Relaxed structures from a DFT study of Mo(NMe2)4 adsorbed on bare Co(0001)

They can include metastable forms and reference structures, such as a clean host or a free molecule. Learned potentials proposed many of the starting structures, and made any amorphous part.

A slab (C8Co112H24MoN4, net moment 200.5 μB), relaxed in r2SCAN+rVV10 with the first 56 atoms held:
149
Lattice="13.0347 0 0 -6.5174 11.2884 0 0 0 30" pbc="T T F"
Co 3.724 0.537 5
Co 10.242 0.537 5
Co -0.466 1.344 5
Co 6.052 1.344 5
Co 1.862 2.15 5
Co 8.38 2.15 5
Co 4.19 2.957 5
Co 10.707 2.957 5
Co 0 3.763 5
Co 6.517 3.763 5
Co 2.328 4.569 5
Co 8.845 4.569 5
Co -1.862 5.375 5
Co 4.655 5.375 5
Co 0.466 6.182 5
Co 6.983 6.182 5
Co -3.724 6.988 5
Co 2.793 6.988 5
Co -1.397 7.794 5
Co 5.121 7.794 5
Co 0.931 8.601 5
Co 7.448 8.601 5
Co -3.259 9.407 5
Co 3.259 9.407 5
Co -0.931 10.213 5
Co 5.586 10.213 5
Co -5.121 11.02 5
Co 1.397 11.02 5
Co 5.121 0.269 7.001
Co 11.638 0.269 7.001
Co 0.931 1.075 7.001
Co 7.448 1.075 7.001
Co 3.259 1.881 7.001
Co 9.776 1.881 7.001
Co -0.931 2.688 7.001
Co 5.586 2.688 7.001
Co 1.397 3.494 7.001
Co 7.914 3.494 7.001
Co 3.724 4.3 7.001
Co 10.242 4.3 7.001
Co -0.466 5.107 7.001
Co 6.052 5.107 7.001
Co 1.862 5.913 7.001
Co 8.38 5.913 7.001
Co -2.328 6.719 7.001
Co 4.19 6.719 7.001
Co 0 7.526 7.001
Co 6.517 7.526 7.001
Co -4.19 8.332 7.001
Co 2.328 8.332 7.001
Co -1.862 9.138 7.001
Co 4.655 9.138 7.001
Co 0.466 9.945 7.001
Co 6.983 9.945 7.001
Co -3.724 10.751 7.001
Co 2.793 10.751 7.001
Co 8.377 2.156 9.049
Co 8.863 4.574 9.029
Co 5.122 7.811 9.03
Co 5.591 10.219 9.048
Co -5.121 11.032 9.048
Co 3.725 0.53 9.059
Co 10.242 0.541 9.059
Co -0.463 1.351 9.059
Co 6.053 1.353 9.061
Co 1.866 2.157 9.061
Co 4.192 2.956 9.056
Co 10.715 2.958 9.06
Co 0.008 3.768 9.062
Co 6.511 3.799 9.098
Co 2.344 4.575 9.059
Co -1.856 5.382 9.052
Co 4.697 5.376 9.103
Co 0.476 6.183 9.06
Co 6.978 6.169 9.074
Co -3.73 7.026 9.081
Co 2.803 6.989 9.054
Co -1.383 7.797 9.051
Co 0.939 8.607 9.059
Co 7.483 8.595 9.079
Co -3.278 9.385 9.114
Co 3.259 9.416 9.063
Co -0.937 10.213 9.06
Co 1.394 11.025 9.066
Co 5.119 0.266 10.986
Co 11.636 0.275 10.977
Co 0.932 1.077 10.976
Co 7.449 1.081 10.985
Co 3.259 1.881 10.981
Co 9.778 1.878 10.978
Co -0.928 2.687 10.989
Co 5.59 2.692 10.979
Co 1.398 3.496 10.985
Co 7.923 3.503 10.956
Co 3.733 4.302 10.981
Co 10.241 4.303 10.975
Co -0.458 5.104 10.985
Co 1.867 5.915 10.982
Co 8.4 5.89 10.97
Co -2.325 6.709 10.962
Co 4.197 6.733 10.964
Co 0.005 7.525 10.973
Co 6.482 7.532 10.972
Co 2.327 8.335 10.984
Co -1.868 9.129 10.983
Co 4.658 9.141 10.974
Co 0.465 9.946 10.987
Co 6.978 9.943 10.954
Co -3.732 10.746 10.981
Co 2.789 10.754 10.991
Co 6.105 5.15 11.36
Co -4.248 8.276 11.37
H 5.693 9.389 13.243
H 9.287 4.136 13.265
N 6.023 5.107 13.346
Mo 7.51 6.772 13.294
N -4.064 8.412 13.35
H 3.959 4.608 13.425
H -2.001 8.917 13.363
H 7.371 3.478 13.543
H 4.307 6.351 13.504
H -2.342 7.176 13.5
H -5.414 10.039 13.539
H 5.67 3.053 13.733
H -3.71 10.473 13.686
C 4.656 5.366 13.819
C -2.687 8.168 13.794
C 6.422 3.828 13.942
C -4.456 9.701 13.925
C 9.516 4.574 14.238
H -2.443 4.806 14.249
H 4.401 8.712 14.237
C 5.474 8.954 14.22
N 8.738 5.773 14.476
N 6.263 7.764 14.462
H 4.605 5.298 14.913
H -2.607 8.268 14.884
H 9.328 3.819 15.014
H 6.514 3.928 15.034
H -4.524 9.625 15.022
H 5.658 9.716 14.991
C 9.035 6.277 15.807
C 5.994 7.281 15.807
H -2.918 6.306 15.983
H 6.404 6.284 15.964
H 4.915 7.246 16
H 8.633 7.278 15.954
H 8.6 5.615 16.569
H 6.435 7.959 16.551

A slab (C8Co112H24MoN4, net moment 198.9 μB), relaxed in r2SCAN+rVV10 with the first 56 atoms held:
149
Lattice="13.0347 0 0 -6.5174 11.2884 0 0 0 30" pbc="T T F"
Co 3.724 0.537 5
Co 10.242 0.537 5
Co -0.466 1.344 5
Co 6.052 1.344 5
Co 1.862 2.15 5
Co 8.38 2.15 5
Co 4.19 2.957 5
Co 10.707 2.957 5
Co 0 3.763 5
Co 6.517 3.763 5
Co 2.328 4.569 5
Co 8.845 4.569 5
Co -1.862 5.375 5
Co 4.655 5.375 5
Co 0.466 6.182 5
Co 6.983 6.182 5
Co -3.724 6.988 5
Co 2.793 6.988 5
Co -1.397 7.794 5
Co 5.121 7.794 5
Co 0.931 8.601 5
Co 7.448 8.601 5
Co -3.259 9.407 5
Co 3.259 9.407 5
Co -0.931 10.213 5
Co 5.586 10.213 5
Co -5.121 11.02 5
Co 1.397 11.02 5
Co 5.121 0.269 7.001
Co 11.638 0.269 7.001
Co 0.931 1.075 7.001
Co 7.448 1.075 7.001
Co 3.259 1.881 7.001
Co 9.776 1.881 7.001
Co -0.931 2.688 7.001
Co 5.586 2.688 7.001
Co 1.397 3.494 7.001
Co 7.914 3.494 7.001
Co 3.724 4.3 7.001
Co 10.242 4.3 7.001
Co -0.466 5.107 7.001
Co 6.052 5.107 7.001
Co 1.862 5.913 7.001
Co 8.38 5.913 7.001
Co -2.328 6.719 7.001
Co 4.19 6.719 7.001
Co 0 7.526 7.001
Co 6.517 7.526 7.001
Co -4.19 8.332 7.001
Co 2.328 8.332 7.001
Co -1.862 9.138 7.001
Co 4.655 9.138 7.001
Co 0.466 9.945 7.001
Co 6.983 9.945 7.001
Co -3.724 10.751 7.001
Co 2.793 10.751 7.001
Co 3.731 0.539 9.033
Co -1.86 5.377 9.05
Co 0.477 6.191 9.049
Co -1.384 7.791 9.024
Co 10.241 0.537 9.06
Co -0.466 1.351 9.061
Co 6.054 1.353 9.053
Co 8.385 2.148 9.056
Co 1.867 2.161 9.054
Co 4.195 2.968 9.055
Co 10.709 2.956 9.067
Co 0.005 3.766 9.058
Co 6.526 3.768 9.06
Co 2.334 4.576 9.063
Co 8.851 4.577 9.054
Co 4.662 5.383 9.06
Co 6.989 6.183 9.052
Co -3.723 7.019 9.091
Co 2.8 7.002 9.055
Co 5.14 7.802 9.058
Co 0.929 8.643 9.113
Co 7.493 8.598 9.111
Co -3.272 9.397 9.078
Co 3.274 9.41 9.058
Co -0.906 10.223 9.068
Co 5.605 10.214 9.059
Co -5.117 11.032 9.053
Co 1.381 11.004 9.097
Co -1.851 9.114 10.945
Co 5.109 0.266 10.973
Co 11.637 0.275 10.983
Co 0.933 1.086 10.97
Co 7.446 1.068 10.978
Co 3.258 1.895 10.961
Co 9.771 1.874 10.992
Co -0.936 2.689 10.992
Co 5.595 2.69 10.972
Co 1.4 3.497 10.991
Co 7.917 3.496 10.983
Co 3.734 4.304 10.988
Co 10.24 4.307 10.977
Co -0.46 5.092 10.967
Co 6.059 5.113 10.982
Co 1.871 5.911 10.973
Co 8.389 5.924 10.975
Co -2.323 6.72 10.974
Co 4.201 6.72 10.98
Co -0.006 7.501 10.962
Co 6.538 7.526 10.983
Co 2.343 8.336 10.983
Co 4.667 9.141 10.983
Co 6.991 9.95 10.984
Co -3.709 10.78 10.956
Co 2.78 10.752 10.982
Co 0.413 9.929 11.333
Co -4.128 8.362 11.364
H 4.906 0.994 13.19
H -2.067 5.978 13.22
Mo -1.9 9.133 13.27
N 0.317 9.605 13.323
H 0.859 7.546 13.366
N -4.103 8.643 13.352
H 2.23 8.679 13.375
H 6.998 9.526 13.401
H -4.691 10.688 13.432
H 6.818 0.411 13.68
H 9.009 6.546 13.676
C 1.203 8.511 13.744
C -5.019 9.709 13.786
H 3.389 1.288 14.038
H 7.431 7.278 13.951
H 1.85 10.915 13.967
C 4.377 0.813 14.131
H -0.576 5.747 14.131
C 8.512 7.429 14.067
C 0.764 10.794 14.064
C -1.584 6.188 14.178
N -1.514 7.608 14.448
N -2.271 10.687 14.413
H 1.273 8.457 14.838
H 4.925 1.322 14.937
H -5.101 9.734 14.88
H -2.143 5.668 14.969
H -4.302 7.517 15.142
H 0.523 10.698 15.134
C -1.024 7.821 15.8
C -2.804 10.511 15.754
H -3.093 9.477 15.938
H -3.68 11.15 15.914
H -0.146 7.195 15.999
H -0.75 8.861 15.969
H -1.795 7.54 16.532
H -2.05 10.799 16.5

The free adsorbate (C8H24MoN4), relaxed in r2SCAN+rVV10:
37
C8H24MoN4
Mo 0 0 -0.003
C 1.317 2.606 -0.668
N 0.916 1.288 -1.129
C 1.615 0.917 -2.348
H 1.057 3.376 -1.407
H 2.402 2.671 -0.499
H 0.808 2.847 0.267
H 2.707 0.94 -2.221
H 1.368 1.607 -3.167
H 1.324 -0.09 -2.655
C 1.843 -0.308 2.33
N 1.303 -0.9 1.117
C 2.124 -2.007 0.657
H 1.231 0.542 2.637
H 2.878 0.041 2.194
H 1.852 -1.037 3.152
H 2.144 -2.816 1.401
H 1.72 -2.412 -0.272
H 3.166 -1.704 0.48
C -1.625 -0.941 -2.334
N -0.924 -1.296 -1.112
C -1.327 -2.607 -0.631
H -2.717 -0.959 -2.204
H -1.333 0.059 -2.658
H -1.384 -1.645 -3.144
H -2.412 -2.668 -0.459
H -0.816 -2.836 0.305
H -1.07 -3.389 -1.36
C -1.824 0.334 2.345
N -1.296 0.909 1.12
C -2.122 2.007 0.649
H -1.207 -0.509 2.661
H -2.858 -0.019 2.223
H -1.828 1.076 3.156
H -1.727 2.398 -0.29
H -2.137 2.828 1.38
H -3.165 1.699 0.486

A slab (C8Co112H24MoN4, net moment 184.8 μB), relaxed in rev-vdW-DF2 with the first 56 atoms held:
149
Lattice="13.0856 0 0 -6.5428 11.3324 0 0 0 30.117" pbc="T T F"
Co 3.738 0.539 5.019
Co 10.282 0.539 5.019
Co -0.468 1.349 5.019
Co 6.076 1.349 5.019
Co 1.869 2.158 5.019
Co 8.413 2.158 5.019
Co 4.206 2.969 5.019
Co 10.749 2.969 5.019
Co 0 3.778 5.019
Co 6.542 3.778 5.019
Co 2.337 4.587 5.019
Co 8.879 4.587 5.019
Co -1.869 5.396 5.019
Co 4.673 5.396 5.019
Co 0.468 6.206 5.019
Co 7.01 6.206 5.019
Co -3.739 7.015 5.019
Co 2.804 7.015 5.019
Co -1.402 7.824 5.019
Co 5.141 7.824 5.019
Co 0.935 8.634 5.019
Co 7.477 8.634 5.019
Co -3.272 9.444 5.019
Co 3.272 9.444 5.019
Co -0.935 10.253 5.019
Co 5.608 10.253 5.019
Co -5.141 11.063 5.019
Co 1.402 11.063 5.019
Co 5.141 0.27 7.028
Co 11.683 0.27 7.028
Co 0.935 1.079 7.028
Co 7.477 1.079 7.028
Co 3.272 1.888 7.028
Co 9.814 1.888 7.028
Co -0.935 2.698 7.028
Co 5.608 2.698 7.028
Co 1.402 3.508 7.028
Co 7.945 3.508 7.028
Co 3.738 4.317 7.028
Co 10.282 4.317 7.028
Co -0.468 5.127 7.028
Co 6.076 5.127 7.028
Co 1.869 5.936 7.028
Co 8.413 5.936 7.028
Co -2.337 6.745 7.028
Co 4.206 6.745 7.028
Co 0 7.555 7.028
Co 6.542 7.555 7.028
Co -4.206 8.364 7.028
Co 2.337 8.364 7.028
Co -1.869 9.174 7.028
Co 4.673 9.174 7.028
Co 0.468 9.984 7.028
Co 7.01 9.984 7.028
Co -3.739 10.793 7.028
Co 2.804 10.793 7.028
Co 8.889 4.587 9.04
Co 3.745 0.533 9.072
Co 10.285 0.539 9.069
Co -0.462 1.352 9.069
Co 6.082 1.353 9.074
Co 1.876 2.16 9.07
Co 8.413 2.155 9.06
Co 4.212 2.964 9.072
Co 10.759 2.964 9.067
Co 0.008 3.78 9.073
Co 6.538 3.803 9.099
Co 2.349 4.588 9.07
Co -1.863 5.399 9.064
Co 4.711 5.393 9.107
Co 0.476 6.207 9.072
Co 7.007 6.189 9.086
Co -3.746 7.047 9.083
Co 2.813 7.014 9.066
Co -1.392 7.826 9.063
Co 5.153 7.828 9.051
Co 0.943 8.636 9.073
Co 7.508 8.619 9.104
Co -3.285 9.421 9.11
Co 3.276 9.446 9.073
Co -0.935 10.254 9.074
Co 5.613 10.252 9.059
Co -5.137 11.064 9.059
Co 1.405 11.061 9.077
Co 5.146 0.272 11.021
Co 11.686 0.278 11.002
Co 0.939 1.086 11.003
Co 7.482 1.08 11.016
Co 3.274 1.888 11.015
Co 9.82 1.88 11.005
Co -0.925 2.697 11.016
Co 5.612 2.697 11.01
Co 1.404 3.51 11.017
Co 7.954 3.504 10.976
Co 3.739 4.312 11.002
Co 10.29 4.316 10.987
Co -0.462 5.129 11.015
Co 1.866 5.937 11.006
Co 8.454 5.919 10.985
Co -2.326 6.75 10.988
Co 4.205 6.762 10.99
Co 6.53 7.545 11.036
Co 0.008 7.558 11.009
Co 2.337 8.368 11.014
Co -1.86 9.176 11.008
Co 4.686 9.174 10.997
Co 0.473 9.985 11.021
Co 7.006 9.993 10.984
Co -3.733 10.8 11
Co 2.808 10.793 11.017
Co 6.111 5.137 11.31
Co -4.239 8.348 11.35
H 9.294 4.169 12.983
H 5.502 9.59 13.146
Mo 7.394 6.96 13.214
N 5.946 5.244 13.298
H 4.202 6.479 13.337
N -4.2 8.567 13.333
H 3.877 4.712 13.368
H -5.577 10.197 13.443
H -2.143 9.085 13.504
H 7.313 3.637 13.619
H -2.48 7.33 13.576
C 4.562 5.512 13.723
H -3.869 10.648 13.655
H 5.602 3.205 13.798
C 9.536 4.651 13.95
H -2.478 4.935 13.924
C -2.852 8.318 13.875
C -4.625 9.867 13.876
C 6.348 4.002 13.981
C 5.292 9.145 14.133
N 8.696 5.806 14.182
H 4.213 8.889 14.162
N 6.104 7.966 14.373
H 9.406 3.89 14.745
H 4.483 5.523 14.827
H 5.473 9.923 14.902
H -2.856 8.393 14.98
H -4.738 9.803 14.978
H 6.408 4.162 15.078
C 8.829 6.202 15.584
C 5.874 7.503 15.736
H 8.41 7.199 15.774
H -3.191 6.23 15.873
H 6.248 6.483 15.894
H 4.793 7.509 15.971
H 8.323 5.474 16.249
H 6.371 8.17 16.469

A slab (C8Co112H24MoN4, net moment 188.4 μB), relaxed in vdW-DF2 with the first 56 atoms held:
149
Lattice="13.4975 0 0 -6.7487 11.6892 0 0 0 31.065" pbc="T T F"
Co 3.856 0.556 5.177
Co 10.606 0.556 5.177
Co -0.483 1.392 5.177
Co 6.267 1.392 5.177
Co 1.928 2.226 5.177
Co 8.678 2.226 5.177
Co 4.339 3.062 5.177
Co 11.087 3.062 5.177
Co 0 3.897 5.177
Co 6.748 3.897 5.177
Co 2.411 4.731 5.177
Co 9.159 4.731 5.177
Co -1.928 5.566 5.177
Co 4.82 5.566 5.177
Co 0.482 6.402 5.177
Co 7.231 6.402 5.177
Co -3.856 7.236 5.177
Co 2.892 7.236 5.177
Co -1.447 8.071 5.177
Co 5.303 8.071 5.177
Co 0.964 8.906 5.177
Co 7.712 8.906 5.177
Co -3.375 9.741 5.177
Co 3.375 9.741 5.177
Co -0.964 10.576 5.177
Co 5.784 10.576 5.177
Co -5.303 11.411 5.177
Co 1.447 11.411 5.177
Co 5.303 0.279 7.249
Co 12.051 0.279 7.249
Co 0.964 1.113 7.249
Co 7.712 1.113 7.249
Co 3.375 1.948 7.249
Co 10.123 1.948 7.249
Co -0.964 2.783 7.249
Co 5.784 2.783 7.249
Co 1.447 3.618 7.249
Co 8.195 3.618 7.249
Co 3.856 4.453 7.249
Co 10.606 4.453 7.249
Co -0.483 5.288 7.249
Co 6.267 5.288 7.249
Co 1.928 6.123 7.249
Co 8.677 6.123 7.249
Co -2.411 6.957 7.249
Co 4.339 6.957 7.249
Co 0 7.793 7.249
Co 6.748 7.793 7.249
Co -4.339 8.628 7.249
Co 2.411 8.628 7.249
Co -1.928 9.462 7.249
Co 4.82 9.462 7.249
Co 0.483 10.298 7.249
Co 7.231 10.298 7.249
Co -3.856 11.133 7.249
Co 2.892 11.133 7.249
Co 8.681 2.228 9.347
Co 9.172 4.744 9.331
Co -1.917 5.571 9.348
Co -1.431 8.072 9.343
Co 5.322 8.079 9.334
Co 5.794 10.579 9.344
Co -5.297 11.419 9.342
Co 3.866 0.552 9.355
Co 10.612 0.558 9.361
Co -0.475 1.398 9.36
Co 6.277 1.399 9.358
Co 1.937 2.23 9.36
Co 4.346 3.058 9.352
Co 11.101 3.06 9.356
Co 0.012 3.9 9.363
Co 6.747 3.935 9.393
Co 2.427 4.736 9.357
Co 4.87 5.566 9.396
Co 0.496 6.402 9.361
Co 7.23 6.388 9.393
Co 2.904 7.236 9.351
Co -3.865 7.274 9.383
Co 0.976 8.909 9.361
Co 7.754 8.892 9.39
Co -3.391 9.716 9.397
Co 3.379 9.746 9.36
Co -0.961 10.58 9.355
Co 1.452 11.412 9.366
Co 0.972 1.118 11.348
Co 5.794 2.79 11.343
Co 8.213 3.624 11.32
Co 3.87 4.454 11.338
Co 10.615 4.458 11.33
Co -2.401 6.957 11.327
Co 4.346 6.975 11.327
Co 0.01 7.795 11.347
Co -1.924 9.464 11.334
Co 4.832 9.467 11.334
Co 7.236 10.301 11.322
Co -3.852 11.132 11.336
Co 5.31 0.283 11.359
Co 12.058 0.283 11.352
Co 7.72 1.12 11.357
Co 3.383 1.949 11.355
Co 10.132 1.947 11.352
Co -0.953 2.785 11.363
Co 1.457 3.623 11.361
Co -0.472 5.289 11.359
Co 1.937 6.126 11.355
Co 8.716 6.109 11.373
Co 6.728 7.803 11.389
Co 2.416 8.633 11.359
Co 0.488 10.301 11.361
Co 2.898 11.136 11.365
Co 6.323 5.325 11.778
Co -4.396 8.575 11.825
H 9.572 4.39 13.763
N 6.255 5.326 13.825
Mo 7.785 7.062 13.809
H 5.907 9.646 13.822
N -4.226 8.753 13.861
H -2.15 9.274 13.938
H 7.596 3.67 14.046
H 4.173 4.844 14.002
H 4.525 6.582 13.991
H -2.474 7.534 14.05
H -5.593 10.393 14.033
H -3.898 10.837 14.225
H 5.899 3.268 14.3
C 4.879 5.613 14.338
C -2.832 8.517 14.347
C -4.644 10.063 14.441
C 6.664 4.038 14.461
C 9.817 4.801 14.739
H -2.602 5.019 14.75
C 5.716 9.241 14.812
H 4.646 8.996 14.873
N 9.045 6.025 15.014
N 6.528 8.038 15.065
H 4.871 5.601 15.434
H -2.79 8.603 15.439
H 9.624 4.034 15.503
H 6.787 4.176 15.546
H -4.738 9.975 15.534
H 5.924 10.021 15.56
C 9.379 6.497 16.375
C 6.276 7.569 16.444
H -3.032 6.525 16.524
H 6.696 6.58 16.614
H 8.979 7.491 16.563
H 5.2 7.529 16.652
H 8.963 5.808 17.123
H 6.723 8.267 17.167
